Relaxed structures from a DFT study of CH3 adsorbed on bare C54-TiSi2(001)

They can include metastable forms and reference structures, such as a clean host or a free molecule. Learned potentials proposed many of the starting structures, and made any amorphous part.

A slab (1 C, 3 H, 64 Si and 32 Ti atoms), relaxed in r2SCAN+rVV10 with the first 48 atoms held:
100
Lattice="12.5473 0 0 -1.763 12.492 0 0 0 23" pbc="T T F"
Si 4.962 0.254 5
Ti 2.242 0.781 5
Si 12.07 1.307 5
Si 9.447 1.816 5
Ti 6.727 2.342 5
Si 4.008 2.869 5
Si 1.384 3.377 5
Ti 11.212 3.904 5
Si 8.493 4.43 5
Si 5.869 4.939 5
Ti 3.15 5.465 5
Si 0.43 5.992 5
Si 10.354 6.5 5
Ti 7.635 7.027 5
Si 4.915 7.553 5
Si 2.292 8.062 5
Ti -0.428 8.588 5
Si 9.4 9.115 5
Si 6.776 9.623 5
Ti 4.057 10.15 5
Si 1.337 10.676 5
Si -1.286 11.184 5
Ti 8.542 11.711 5
Si 5.822 12.238 5
Ti 0 0 7.127
Si 9.828 0.527 7.127
Si 7.204 1.035 7.127
Ti 4.485 1.562 7.127
Si 1.765 2.088 7.127
Si 11.689 2.596 7.127
Ti 8.97 3.123 7.127
Si 6.25 3.65 7.127
Si 3.627 4.158 7.127
Ti 0.907 4.684 7.127
Si 10.735 5.211 7.127
Si 8.112 5.719 7.127
Ti 5.392 6.246 7.127
Si 2.673 6.773 7.127
Si 0.049 7.281 7.127
Ti 9.877 7.808 7.127
Si 7.157 8.334 7.127
Si 4.534 8.842 7.127
Ti 1.815 9.369 7.127
Si -0.905 9.896 7.127
Si 9.019 10.404 7.127
Ti 6.299 10.931 7.127
Si 3.58 11.457 7.127
Si 0.956 11.965 7.127
Si 1.833 5.72 9.245
Ti 11.646 6.259 9.242
Ti 8.091 9.369 9.244
Si 2.745 10.409 9.247
Ti 4.517 12.485 9.241
Si 3.557 0.535 9.263
Si 0.905 1.058 9.271
Si 8.069 2.061 9.269
Si 5.447 2.544 9.29
Si -0.038 3.724 9.274
Si 9.863 4.202 9.259
Ti 7.177 4.687 9.336
Si 4.479 5.194 9.269
Si 8.924 6.825 9.294
Si 6.307 7.316 9.259
Ti 3.606 7.806 9.331
Si 0.883 8.316 9.252
Si 10.817 8.803 9.293
Si 5.365 9.935 9.294
Ti 0.027 10.939 9.344
Si 9.873 11.419 9.265
Si 7.245 11.913 9.294
Ti 10.767 1.563 9.359
Ti 2.701 3.11 9.371
Ti 0.308 2.393 11.34
Si 2.043 4.543 11.324
Ti 2.207 11.705 11.348
Si 1.317 0.008 11.435
Si 11.315 0.03 11.401
Ti 8.583 0.732 11.394
Si 5.77 1.174 11.425
Si 10.175 3.078 11.383
Si 7.663 3.167 11.403
Ti 4.998 3.877 11.379
Ti 9.333 5.514 11.399
Si 6.647 6.181 11.379
Si 4.113 6.304 11.406
Ti 1.407 7.029 11.39
Ti 5.781 8.625 11.403
Si 3.087 9.272 11.372
Si 0.549 9.455 11.366
Ti 10.401 10.098 11.4
Si 4.936 11.282 11.437
Si -0.512 5.075 11.476
Si 11.236 7.432 11.463
Si 8.497 8.196 11.47
Si 7.67 10.567 11.458
Si 3.225 1.788 11.615
C 3.455 2.533 13.399
H 4.196 3.363 13.485
H 2.537 2.946 13.827
H 3.843 1.75 14.056

A slab (1 C, 3 H, 64 Si and 32 Ti atoms), relaxed in r2SCAN+rVV10 with the first 48 atoms held:
100
Lattice="12.5473 0 0 -1.763 12.492 0 0 0 23" pbc="T T F"
Si 4.962 0.254 5
Ti 2.242 0.781 5
Si 12.07 1.307 5
Si 9.447 1.816 5
Ti 6.727 2.342 5
Si 4.008 2.869 5
Si 1.384 3.377 5
Ti 11.212 3.904 5
Si 8.493 4.43 5
Si 5.869 4.939 5
Ti 3.15 5.465 5
Si 0.43 5.992 5
Si 10.354 6.5 5
Ti 7.635 7.027 5
Si 4.915 7.553 5
Si 2.292 8.062 5
Ti -0.428 8.588 5
Si 9.4 9.115 5
Si 6.776 9.623 5
Ti 4.057 10.15 5
Si 1.337 10.676 5
Si -1.286 11.184 5
Ti 8.542 11.711 5
Si 5.822 12.238 5
Ti 0 0 7.127
Si 9.828 0.527 7.127
Si 7.204 1.035 7.127
Ti 4.485 1.562 7.127
Si 1.765 2.088 7.127
Si 11.689 2.596 7.127
Ti 8.97 3.123 7.127
Si 6.25 3.65 7.127
Si 3.627 4.158 7.127
Ti 0.907 4.684 7.127
Si 10.735 5.211 7.127
Si 8.112 5.719 7.127
Ti 5.392 6.246 7.127
Si 2.673 6.773 7.127
Si 0.049 7.281 7.127
Ti 9.877 7.808 7.127
Si 7.157 8.334 7.127
Si 4.534 8.842 7.127
Ti 1.815 9.369 7.127
Si -0.905 9.896 7.127
Si 9.019 10.404 7.127
Ti 6.299 10.931 7.127
Si 3.58 11.457 7.127
Si 0.956 11.965 7.127
Si 5.411 2.598 9.245
Ti 2.676 3.136 9.242
Ti -0.879 6.246 9.245
Si 6.323 7.285 9.247
Ti 8.095 9.362 9.241
Si 3.54 0.601 9.273
Si 0.894 1.079 9.259
Ti 10.755 1.564 9.336
Si 8.057 2.071 9.269
Si -0.045 3.702 9.295
Si 9.885 4.193 9.259
Ti 7.184 4.683 9.331
Si 4.46 5.194 9.252
Si 1.847 5.68 9.293
Si 8.943 6.812 9.295
Ti 3.605 7.816 9.345
Si 0.904 8.296 9.264
Si 10.822 8.79 9.294
Si 5.371 9.905 9.263
Si 2.72 10.427 9.27
Si 9.883 11.43 9.269
Si 7.262 11.914 9.29
Ti 0.034 10.932 9.359
Ti 4.516 12.479 9.371
Si 5.62 1.421 11.324
Ti 5.785 8.582 11.348
Ti 2.123 11.762 11.34
Si 11.24 0.044 11.402
Ti 8.576 0.754 11.38
Ti 0.363 2.391 11.399
Si 10.224 3.057 11.378
Si 7.69 3.181 11.407
Ti 4.984 3.907 11.39
Ti 9.359 5.502 11.403
Si 6.666 6.149 11.372
Si 4.127 6.333 11.366
Ti 1.432 6.974 11.4
Si 8.514 8.158 11.437
Si 0.581 9.399 11.401
Si 3.132 9.377 11.435
Ti 10.398 10.102 11.394
Si 7.584 10.543 11.424
Si -0.558 12.447 11.383
Si 3.066 1.952 11.476
Si 2.266 4.309 11.462
Si -0.472 5.073 11.469
Si 11.247 7.445 11.458
Si 5.042 11.156 11.615
C 5.271 11.906 13.398
H 7.771 0.248 13.484
H 4.352 12.318 13.825
H 5.661 11.126 14.058

A slab (1 C, 3 H, 64 Si and 32 Ti atoms), relaxed in r2SCAN+rVV10 with the first 48 atoms held:
100
Lattice="12.5473 0 0 -1.763 12.492 0 0 0 23" pbc="T T F"
Si 4.962 0.254 5
Ti 2.242 0.781 5
Si 12.07 1.307 5
Si 9.447 1.816 5
Ti 6.727 2.342 5
Si 4.008 2.869 5
Si 1.384 3.377 5
Ti 11.212 3.904 5
Si 8.493 4.43 5
Si 5.869 4.939 5
Ti 3.15 5.465 5
Si 0.43 5.992 5
Si 10.354 6.5 5
Ti 7.635 7.027 5
Si 4.915 7.553 5
Si 2.292 8.062 5
Ti -0.428 8.588 5
Si 9.4 9.115 5
Si 6.776 9.623 5
Ti 4.057 10.15 5
Si 1.337 10.676 5
Si -1.286 11.184 5
Ti 8.542 11.711 5
Si 5.822 12.238 5
Ti 0 0 7.127
Si 9.828 0.527 7.127
Si 7.204 1.035 7.127
Ti 4.485 1.562 7.127
Si 1.765 2.088 7.127
Si 11.689 2.596 7.127
Ti 8.97 3.123 7.127
Si 6.25 3.65 7.127
Si 3.627 4.158 7.127
Ti 0.907 4.684 7.127
Si 10.735 5.211 7.127
Si 8.112 5.719 7.127
Ti 5.392 6.246 7.127
Si 2.673 6.773 7.127
Si 0.049 7.281 7.127
Ti 9.877 7.808 7.127
Si 7.157 8.334 7.127
Si 4.534 8.842 7.127
Ti 1.815 9.369 7.127
Si -0.905 9.896 7.127
Si 9.019 10.404 7.127
Ti 6.299 10.931 7.127
Si 3.58 11.457 7.127
Si 0.956 11.965 7.127
Si 0.949 1.003 9.249
Ti 2.72 3.119 9.248
Si 0.126 3.567 9.21
Si 4.469 5.205 9.236
Si 10.806 8.844 9.243
Ti 8.066 9.381 9.22
Si 9.839 11.475 9.249
Ti 4.522 12.48 9.242
Si 3.549 0.566 9.274
Ti 10.76 1.579 9.333
Si 8.121 2.035 9.324
Si 5.433 2.535 9.265
Si 9.761 4.22 9.269
Si 8.932 6.859 9.28
Si 6.288 7.306 9.268
Ti 3.578 7.829 9.344
Si 0.877 8.336 9.294
Si 5.342 9.932 9.285
Si 2.717 10.46 9.256
Ti 0.026 10.924 9.281
Si 7.24 11.917 9.284
Ti 7.184 4.679 9.387
Si 1.843 5.664 9.353
Ti 11.662 6.226 9.392
Si 11.245 3.825 11.047
Ti 5.048 3.911 11.323
Si 11.239 0.147 11.358
Ti 8.469 0.612 11.423
Si 5.79 1.236 11.436
Si 3.308 1.991 11.442
Ti 0.637 2.264 11.402
Si 7.489 3.013 11.436
Ti 9.382 5.635 11.388
Si 6.637 6.204 11.407
Si 4.113 6.285 11.368
Ti 1.473 7.064 11.416
Si 11.017 7.768 11.409
Si 8.459 8.206 11.447
Ti 5.733 8.612 11.39
Si 3.059 9.388 11.397
Si 0.493 9.552 11.42
Ti 10.301 10.181 11.366
Si 7.604 10.56 11.405
Si 4.905 11.225 11.432
Ti 2.18 11.807 11.393
Si -0.549 12.248 11.363
Si 2.331 4.333 11.507
Si -0.625 5.785 12.198
H 9.303 1.841 12.986
C 8.609 2.724 12.986
H 9.327 3.528 13.195
H 7.949 2.62 13.851

A slab (1 C, 3 H, 64 Si and 32 Ti atoms), relaxed in rev-vdW-DF2 with the first 48 atoms held:
100
Lattice="12.6175 0 0 -1.7729 12.5619 0 0 0 23.1288" pbc="T T F"
Si 4.99 0.255 5.028
Ti 2.255 0.785 5.028
Si 12.138 1.314 5.028
Si 9.5 1.826 5.028
Ti 6.765 2.355 5.028
Si 4.03 2.885 5.028
Si 1.392 3.396 5.028
Ti 11.275 3.926 5.028
Si 8.541 4.455 5.028
Si 5.902 4.967 5.028
Ti 3.168 5.496 5.028
Si 0.432 6.026 5.028
Si 10.412 6.536 5.028
Ti 7.678 7.066 5.028
Si 4.942 7.595 5.028
Si 2.305 8.107 5.028
Ti -0.43 8.636 5.028
Si 9.453 9.166 5.028
Si 6.814 9.677 5.028
Ti 4.08 10.207 5.028
Si 1.344 10.736 5.028
Si -1.293 11.247 5.028
Ti 8.59 11.777 5.028
Si 5.855 12.306 5.028
Ti 0 0 7.167
Si 9.883 0.53 7.167
Si 7.244 1.041 7.167
Ti 4.51 1.571 7.167
Si 1.775 2.1 7.167
Si 11.755 2.611 7.167
Ti 9.02 3.141 7.167
Si 6.285 3.67 7.167
Si 3.647 4.181 7.167
Ti 0.912 4.71 7.167
Si 10.795 5.24 7.167
Si 8.157 5.751 7.167
Ti 5.422 6.281 7.167
Si 2.688 6.811 7.167
Si 0.049 7.322 7.167
Ti 9.932 7.852 7.167
Si 7.197 8.381 7.167
Si 4.559 8.892 7.167
Ti 1.825 9.421 7.167
Si -0.91 9.951 7.167
Si 9.069 10.462 7.167
Ti 6.334 10.992 7.167
Si 3.6 11.521 7.167
Si 0.961 12.032 7.167
Si 3.567 0.582 9.343
Si 0.898 1.074 9.31
Si 8.094 2.083 9.322
Si 5.456 2.563 9.346
Ti 2.704 3.139 9.298
Si -0.042 3.721 9.338
Si 9.944 4.206 9.327
Si 4.522 5.207 9.322
Si 1.856 5.7 9.334
Ti -0.887 6.286 9.297
Si 8.995 6.856 9.333
Si 6.327 7.346 9.301
Si 0.92 8.357 9.313
Si 10.879 8.851 9.34
Ti 8.137 9.427 9.294
Si 5.393 9.996 9.341
Si 2.729 10.497 9.313
Si 9.936 11.496 9.312
Si 7.281 11.982 9.33
Ti 4.537 12.556 9.289
Ti 10.801 1.586 9.41
Ti 3.625 7.848 9.39
Ti 0.025 10.994 9.385
Ti 7.232 4.686 9.454
Si 11.365 0.071 11.449
Ti 8.642 0.743 11.422
Ti 0.37 2.4 11.44
Ti 9.464 5.586 11.435
Si 6.722 6.25 11.41
Ti 1.466 7.034 11.437
Ti 5.803 8.669 11.443
Si 3.112 9.365 11.449
Ti 10.476 10.181 11.444
Ti 2.221 11.828 11.444
Si -0.474 12.517 11.447
Si 5.948 1.223 11.49
Si 3.14 1.935 11.534
Si 10.152 3.069 11.488
Ti 4.998 3.875 11.472
Si 2.253 4.36 11.507
Si -0.43 5.055 11.508
Si 4.161 6.346 11.46
Si 11.346 7.505 11.521
Si 8.598 8.237 11.521
Si 0.562 9.494 11.454
Si 7.677 10.627 11.521
Si 4.988 11.361 11.519
Si 7.631 3.209 11.703
C 6.991 3.703 13.484
H 5.917 4.026 13.559
H 7.549 4.546 13.922
H 7.076 2.825 14.144

A slab (1 C, 3 H, 64 Si and 32 Ti atoms), relaxed in vdW-DF2 with the first 48 atoms held:
100
Lattice="12.8861 0 0 -1.8106 12.8293 0 0 0 23.621" pbc="T T F"
Si 5.096 0.261 5.135
Ti 2.303 0.802 5.135
Si 12.396 1.342 5.135
Si 9.702 1.865 5.135
Ti 6.909 2.405 5.135
Si 4.116 2.946 5.135
Si 1.421 3.468 5.135
Ti 11.515 4.009 5.135
Si 8.722 4.55 5.135
Si 6.028 5.072 5.135
Ti 3.235 5.613 5.135
Si 0.442 6.154 5.135
Si 10.634 6.676 5.135
Ti 7.841 7.217 5.135
Si 5.048 7.757 5.135
Si 2.354 8.28 5.135
Ti -0.44 8.82 5.135
Si 9.654 9.361 5.135
Si 6.959 9.883 5.135
Ti 4.166 10.424 5.135
Si 1.373 10.964 5.135
Si -1.321 11.486 5.135
Ti 8.773 12.027 5.135
Si 5.979 12.568 5.135
Ti 0 0 7.319
Si 10.093 0.541 7.319
Si 7.399 1.063 7.319
Ti 4.606 1.604 7.319
Si 1.813 2.144 7.319
Si 12.005 2.666 7.319
Ti 9.212 3.207 7.319
Si 6.419 3.749 7.319
Si 3.725 4.27 7.319
Ti 0.931 4.811 7.319
Si 11.025 5.352 7.319
Si 8.331 5.873 7.319
Ti 5.538 6.415 7.319
Si 2.745 6.956 7.319
Si 0.05 7.478 7.319
Ti 10.144 8.019 7.319
Si 7.35 8.559 7.319
Si 4.656 9.081 7.319
Ti 1.864 9.622 7.319
Si -0.929 10.163 7.319
Si 9.262 10.685 7.319
Ti 6.469 11.226 7.319
Si 3.677 11.766 7.319
Si 0.982 12.288 7.319
Si 10.26 4.247 9.438
Ti 6.436 0.02 9.545
Si 3.659 0.526 9.46
Si 0.959 1.022 9.534
Ti 11.011 1.645 9.528
Si 5.569 2.676 9.481
Ti 2.803 3.19 9.524
Ti 7.402 4.813 9.527
Si 1.936 5.792 9.486
Si 9.364 6.895 9.47
Si 6.413 7.503 9.471
Si 1.043 8.525 9.475
Si 10.934 9.106 9.489
Si 5.48 10.226 9.494
Ti -0.014 11.207 9.512
Si 10.06 11.875 9.506
Si 7.381 12.252 9.504
Si 8.235 2.186 9.565
Si -0.052 3.78 9.57
Si 4.662 5.356 9.559
Ti -0.847 6.457 9.589
Ti 3.723 8.016 9.575
Ti 8.289 9.601 9.581
Si 2.752 10.663 9.557
Si 7.888 7.083 11.371
Si -0.429 8.933 11.352
Ti 8.602 0.719 11.612
Ti 0.579 2.401 11.64
Ti 5.177 3.924 11.646
Ti 9.913 5.499 11.565
Ti 1.524 7.176 11.614
Ti 5.888 8.826 11.616
Ti 10.464 10.526 11.595
Ti 2.112 12.062 11.601
Si 11.641 0.299 11.674
Si 8.41 3.445 11.666
Si 2.452 4.779 11.723
Si 4.491 6.482 11.749
Si 2.93 9.545 11.748
Si 7.54 11.065 11.713
Si -0.604 12.592 11.685
Si -0.11 4.913 11.844
Si 4.981 11.259 11.757
Si 5.961 0.634 12.139
Si 3.082 2.539 12.152
Si 11.897 6.924 12.614
Si 8.448 9.104 12.594
Si 6.885 2.501 13.194
C 7.396 2.373 15.041
H 8.163 1.614 15.204
H 7.783 3.336 15.381
H 6.522 2.117 15.643

A slab (1 C, 3 H, 64 Si and 32 Ti atoms), relaxed in optB88-vdW with the first 48 atoms held:
100
Lattice="12.6778 0 0 -1.7814 12.6219 0 0 0 23.2392" pbc="T T F"
Si 5.014 0.257 5.052
Ti 2.265 0.789 5.052
Si 12.195 1.321 5.052
Si 9.545 1.835 5.052
Ti 6.797 2.366 5.052
Si 4.05 2.899 5.052
Si 1.398 3.412 5.052
Ti 11.329 3.945 5.052
Si 8.581 4.476 5.052
Si 5.93 4.99 5.052
Ti 3.183 5.522 5.052
Si 0.434 6.054 5.052
Si 10.462 6.568 5.052
Ti 7.714 7.1 5.052
Si 4.966 7.632 5.052
Si 2.316 8.146 5.052
Ti -0.433 8.677 5.052
Si 9.498 9.21 5.052
Si 6.847 9.723 5.052
Ti 4.099 10.256 5.052
Si 1.351 10.787 5.052
Si -1.299 11.3 5.052
Ti 8.631 11.833 5.052
Si 5.883 12.365 5.052
Ti 0 0 7.201
Si 9.93 0.532 7.201
Si 7.279 1.046 7.201
Ti 4.532 1.578 7.201
Si 1.783 2.11 7.201
Si 11.811 2.623 7.201
Ti 9.063 3.156 7.201
Si 6.315 3.688 7.201
Si 3.665 4.201 7.201
Ti 0.916 4.733 7.201
Si 10.847 5.265 7.201
Si 8.196 5.779 7.201
Ti 5.448 6.311 7.201
Si 2.701 6.843 7.201
Si 0.049 7.357 7.201
Ti 9.98 7.889 7.201
Si 7.231 8.421 7.201
Si 4.581 8.934 7.201
Ti 1.834 9.466 7.201
Si -0.914 9.999 7.201
Si 9.113 10.512 7.201
Ti 6.364 11.045 7.201
Si 3.617 11.576 7.201
Si 0.966 12.089 7.201
Si 0.892 1.077 9.348
Ti 2.717 3.157 9.332
Ti -0.891 6.312 9.338
Si 6.353 7.373 9.34
Ti 8.175 9.475 9.333
Ti 4.559 12.615 9.325
Si 3.586 0.591 9.383
Si 8.135 2.091 9.354
Si 5.488 2.565 9.388
Si -0.05 3.749 9.368
Si 9.986 4.237 9.372
Si 4.548 5.224 9.365
Si 1.873 5.716 9.364
Si 9.042 6.893 9.375
Si 0.934 8.398 9.351
Si 10.928 8.885 9.385
Si 5.412 10.056 9.375
Si 2.737 10.554 9.356
Ti 0.025 11.048 9.425
Si 9.988 11.546 9.358
Si 7.32 12.032 9.361
Ti 10.848 1.596 9.473
Ti 7.268 4.701 9.503
Ti 3.646 7.887 9.452
Ti 8.714 0.75 11.444
Si 11.474 0.045 11.512
Ti 0.344 2.414 11.457
Si 10.134 3.122 11.544
Ti 5.01 3.867 11.506
Ti 9.537 5.654 11.479
Si 6.805 6.316 11.463
Si 4.25 6.351 11.517
Ti 1.523 7.068 11.456
Ti 5.789 8.706 11.464
Si 3.059 9.44 11.507
Si 0.512 9.493 11.502
Ti 10.507 10.197 11.478
Ti 2.235 11.909 11.479
Si -0.443 12.615 11.496
Si 6 1.187 11.559
Si 3.08 2.022 11.633
Si 2.243 4.392 11.555
Si -0.386 5.059 11.572
Si 8.542 8.368 11.637
Si 7.665 10.691 11.578
Si 5.041 11.411 11.569
Si 11.525 7.409 11.668
Si 7.629 3.174 11.791
C 7.03 3.698 13.572
H 5.972 4.056 13.634
H 7.62 4.525 13.991
H 7.088 2.832 14.245

A slab (1 C, 3 H, 64 Si and 32 Ti atoms), relaxed in RPBE with the first 48 atoms held:
100
Lattice="12.7079 0 0 -1.7856 12.6519 0 0 0 23.2944" pbc="T T F"
Si 5.026 0.257 5.064
Ti 2.271 0.791 5.064
Si 12.225 1.324 5.064
Si 9.568 1.839 5.064
Ti 6.813 2.372 5.064
Si 4.059 2.906 5.064
Si 1.402 3.42 5.064
Ti 11.355 3.954 5.064
Si 8.602 4.487 5.064
Si 5.944 5.002 5.064
Ti 3.19 5.535 5.064
Si 0.435 6.069 5.064
Si 10.486 6.583 5.064
Ti 7.733 7.117 5.064
Si 4.978 7.65 5.064
Si 2.321 8.165 5.064
Ti -0.433 8.698 5.064
Si 9.52 9.232 5.064
Si 6.863 9.746 5.064
Ti 4.109 10.28 5.064
Si 1.354 10.813 5.064
Si -1.302 11.327 5.064
Ti 8.651 11.861 5.064
Si 5.896 12.395 5.064
Ti 0 0 7.218
Si 9.954 0.534 7.218
Si 7.296 1.048 7.218
Ti 4.542 1.582 7.218
Si 1.788 2.115 7.218
Si 11.839 2.629 7.218
Ti 9.085 3.163 7.218
Si 6.33 3.697 7.218
Si 3.673 4.211 7.218
Ti 0.919 4.744 7.218
Si 10.872 5.278 7.218
Si 8.216 5.792 7.218
Ti 5.461 6.326 7.218
Si 2.707 6.86 7.218
Si 0.05 7.374 7.218
Ti 10.003 7.908 7.218
Si 7.249 8.441 7.218
Si 4.592 8.955 7.218
Ti 1.838 9.489 7.218
Si -0.917 10.023 7.218
Si 9.134 10.537 7.218
Ti 6.38 11.071 7.218
Si 3.626 11.604 7.218
Si 0.968 12.118 7.218
Ti 6.358 -0.001 9.361
Si 3.588 0.585 9.41
Si 0.911 1.08 9.375
Si 8.153 2.099 9.401
Si 5.5 2.582 9.403
Ti 2.726 3.163 9.361
Si -0.045 3.749 9.407
Si 10.021 4.242 9.386
Si 4.549 5.248 9.377
Si 1.871 5.744 9.404
Ti -0.892 6.332 9.357
Si 9.052 6.905 9.405
Si 6.381 7.392 9.374
Si 0.922 8.417 9.378
Si 10.961 8.912 9.41
Ti 8.194 9.49 9.357
Si 5.426 10.069 9.415
Si 2.753 10.576 9.379
Ti 0.026 11.072 9.45
Si 10.006 11.572 9.376
Si 7.341 12.062 9.398
Ti 10.882 1.591 9.469
Ti 7.284 4.713 9.544
Ti 3.65 7.908 9.454
Si 11.45 0.059 11.518
Ti 8.713 0.736 11.506
Ti 0.368 2.413 11.521
Si 10.213 3.084 11.536
Ti 4.996 3.897 11.521
Ti 9.536 5.621 11.525
Si 6.746 6.291 11.51
Si 4.174 6.381 11.527
Ti 1.464 7.085 11.522
Ti 5.844 8.729 11.53
Si 3.134 9.442 11.522
Si 0.568 9.557 11.528
Ti 10.548 10.249 11.532
Ti 2.244 11.917 11.533
Si -0.478 12.611 11.521
Si 5.988 1.268 11.571
Si 3.145 1.93 11.596
Si 2.234 4.389 11.578
Si -0.436 5.091 11.581
Si 11.415 7.559 11.594
Si 8.661 8.281 11.592
Si 7.731 10.695 11.596
Si 5.025 11.448 11.602
Si 7.706 3.202 11.872
C 7.384 3.665 13.753
H 6.356 4.027 13.955
H 8.06 4.457 14.113
H 7.537 2.771 14.377

The free adsorbate (1 C and 3 H atoms, net moment 1 μB), relaxed in optB88-vdW:
4
pbc="F F F"
C 0 0 0
H 0.277 0.782 0.695
H 0.087 -1.039 0.292
H -0.365 0.256 -0.986

A slab (64 Si and 32 Ti atoms), relaxed in vdW-DF2 with the first 48 atoms held:
96
Lattice="12.8861 0 0 -1.8106 12.8293 0 0 0 23.621" pbc="T T F"
Si 5.096 0.261 5.135
Ti 2.303 0.802 5.135
Si 12.396 1.342 5.135
Si 9.702 1.865 5.135
Ti 6.909 2.405 5.135
Si 4.116 2.946 5.135
Si 1.421 3.468 5.135
Ti 11.515 4.009 5.135
Si 8.722 4.55 5.135
Si 6.028 5.072 5.135
Ti 3.235 5.613 5.135
Si 0.442 6.154 5.135
Si 10.634 6.676 5.135
Ti 7.841 7.217 5.135
Si 5.048 7.757 5.135
Si 2.354 8.28 5.135
Ti -0.44 8.82 5.135
Si 9.654 9.361 5.135
Si 6.959 9.883 5.135
Ti 4.166 10.424 5.135
Si 1.373 10.964 5.135
Si -1.321 11.486 5.135
Ti 8.773 12.027 5.135
Si 5.979 12.568 5.135
Ti 0 0 7.319
Si 10.093 0.541 7.319
Si 7.399 1.063 7.319
Ti 4.606 1.604 7.319
Si 1.813 2.144 7.319
Si 12.005 2.666 7.319
Ti 9.212 3.207 7.319
Si 6.419 3.749 7.319
Si 3.725 4.27 7.319
Ti 0.931 4.811 7.319
Si 11.025 5.352 7.319
Si 8.331 5.873 7.319
Ti 5.538 6.415 7.319
Si 2.745 6.956 7.319
Si 0.05 7.478 7.319
Ti 10.144 8.019 7.319
Si 7.35 8.559 7.319
Si 4.656 9.081 7.319
Ti 1.864 9.622 7.319
Si -0.929 10.163 7.319
Si 9.262 10.685 7.319
Ti 6.469 11.226 7.319
Si 3.677 11.766 7.319
Si 0.982 12.288 7.319
Si 3.646 0.539 9.418
Ti 6.42 0.009 9.503
Si 0.95 1.004 9.529
Ti 11.024 1.646 9.514
Si 5.566 2.645 9.531
Ti 2.781 3.196 9.505
Si 10.26 4.229 9.454
Ti 7.378 4.813 9.505
Si 1.932 5.801 9.479
Si 9.364 6.892 9.477
Si 6.394 7.515 9.477
Si 1.01 8.527 9.479
Si 10.935 9.096 9.495
Si 5.515 10.191 9.47
Ti -0.008 11.207 9.519
Si 10.033 11.882 9.508
Si 7.365 12.278 9.53
Si 8.279 2.19 9.551
Si -0.045 3.764 9.589
Si 4.664 5.369 9.58
Ti -0.845 6.44 9.601
Ti 3.694 8.028 9.58
Ti 8.284 9.619 9.601
Si 2.719 10.678 9.568
Si 7.894 7.134 11.366
Si -0.461 8.896 11.382
Ti 0.717 2.377 11.643
Ti 9.849 5.47 11.57
Ti 1.514 7.17 11.613
Ti 5.879 8.839 11.631
Ti 10.449 10.526 11.593
Si 4.89 11.263 11.583
Ti 2.064 12.147 11.577
Si 11.653 0.333 11.669
Ti 8.469 0.764 11.659
Si 5.592 1.288 11.713
Si 8.148 3.514 11.662
Ti 5.297 3.991 11.691
Si 2.493 4.75 11.679
Si 4.452 6.524 11.745
Si -0.64 12.541 11.7
Si 2.851 9.609 11.784
Si 7.458 11.124 11.771
Si -0.073 4.858 11.879
Si 3.244 2.494 12.138
Si 11.873 6.848 12.605
Si 8.417 9.163 12.601
Si 6.974 2.348 13.319

A slab (64 Si and 32 Ti atoms), relaxed in RPBE with the first 48 atoms held:
96
Lattice="12.7079 0 0 -1.7856 12.6519 0 0 0 23.2944" pbc="T T F"
Si 5.026 0.257 5.064
Ti 2.271 0.791 5.064
Si 12.225 1.324 5.064
Si 9.568 1.839 5.064
Ti 6.813 2.372 5.064
Si 4.059 2.906 5.064
Si 1.402 3.42 5.064
Ti 11.355 3.954 5.064
Si 8.602 4.487 5.064
Si 5.944 5.002 5.064
Ti 3.19 5.535 5.064
Si 0.435 6.069 5.064
Si 10.486 6.583 5.064
Ti 7.733 7.117 5.064
Si 4.978 7.65 5.064
Si 2.321 8.165 5.064
Ti -0.433 8.698 5.064
Si 9.52 9.232 5.064
Si 6.863 9.746 5.064
Ti 4.109 10.28 5.064
Si 1.354 10.813 5.064
Si -1.302 11.327 5.064
Ti 8.651 11.861 5.064
Si 5.896 12.395 5.064
Ti 0 0 7.218
Si 9.954 0.534 7.218
Si 7.296 1.048 7.218
Ti 4.542 1.582 7.218
Si 1.788 2.115 7.218
Si 11.839 2.629 7.218
Ti 9.085 3.163 7.218
Si 6.33 3.697 7.218
Si 3.673 4.211 7.218
Ti 0.919 4.744 7.218
Si 10.872 5.278 7.218
Si 8.216 5.792 7.218
Ti 5.461 6.326 7.218
Si 2.707 6.86 7.218
Si 0.05 7.374 7.218
Ti 10.003 7.908 7.218
Si 7.249 8.441 7.218
Si 4.592 8.955 7.218
Ti 1.838 9.489 7.218
Si -0.917 10.023 7.218
Si 9.134 10.537 7.218
Ti 6.38 11.071 7.218
Si 3.626 11.604 7.218
Si 0.968 12.118 7.218
Ti 6.354 0 9.362
Si 3.587 0.585 9.412
Si 0.918 1.08 9.38
Si 8.167 2.083 9.38
Si 5.498 2.579 9.412
Ti 2.731 3.163 9.362
Si -0.036 3.748 9.411
Si 10.003 4.242 9.381
Si 4.543 5.246 9.381
Si 1.874 5.741 9.411
Ti -0.893 6.325 9.363
Si 9.048 6.911 9.413
Si 6.38 7.405 9.381
Si 0.92 8.409 9.381
Si 10.959 8.904 9.413
Ti 8.192 9.489 9.362
Si 5.425 10.074 9.411
Si 2.756 10.569 9.381
Si 10.005 11.572 9.381
Si 7.335 12.067 9.411
Ti 10.896 1.581 9.461
Ti 7.273 4.744 9.459
Ti 3.65 7.907 9.46
Ti 0.026 11.07 9.461
Si 11.429 0.048 11.534
Ti 8.701 0.747 11.53
Ti 0.383 2.415 11.53
Si 10.362 3.113 11.534
Si 7.802 3.211 11.533
Ti 5.077 3.911 11.531
Ti 9.469 5.578 11.532
Si 6.744 6.277 11.533
Si 4.184 6.376 11.533
Ti 1.457 7.075 11.531
Ti 5.843 8.74 11.53
Si 3.117 9.44 11.534
Si 0.557 9.537 11.533
Ti 10.538 10.236 11.532
Ti 2.223 11.905 11.531
Si -0.504 12.605 11.533
Si 5.912 1.206 11.605
Si 3.173 1.957 11.605
Si 2.285 4.374 11.603
Si -0.445 5.115 11.603
Si 11.374 7.532 11.606
Si 8.633 8.283 11.606
Si 7.745 10.7 11.603
Si 5.013 11.441 11.602
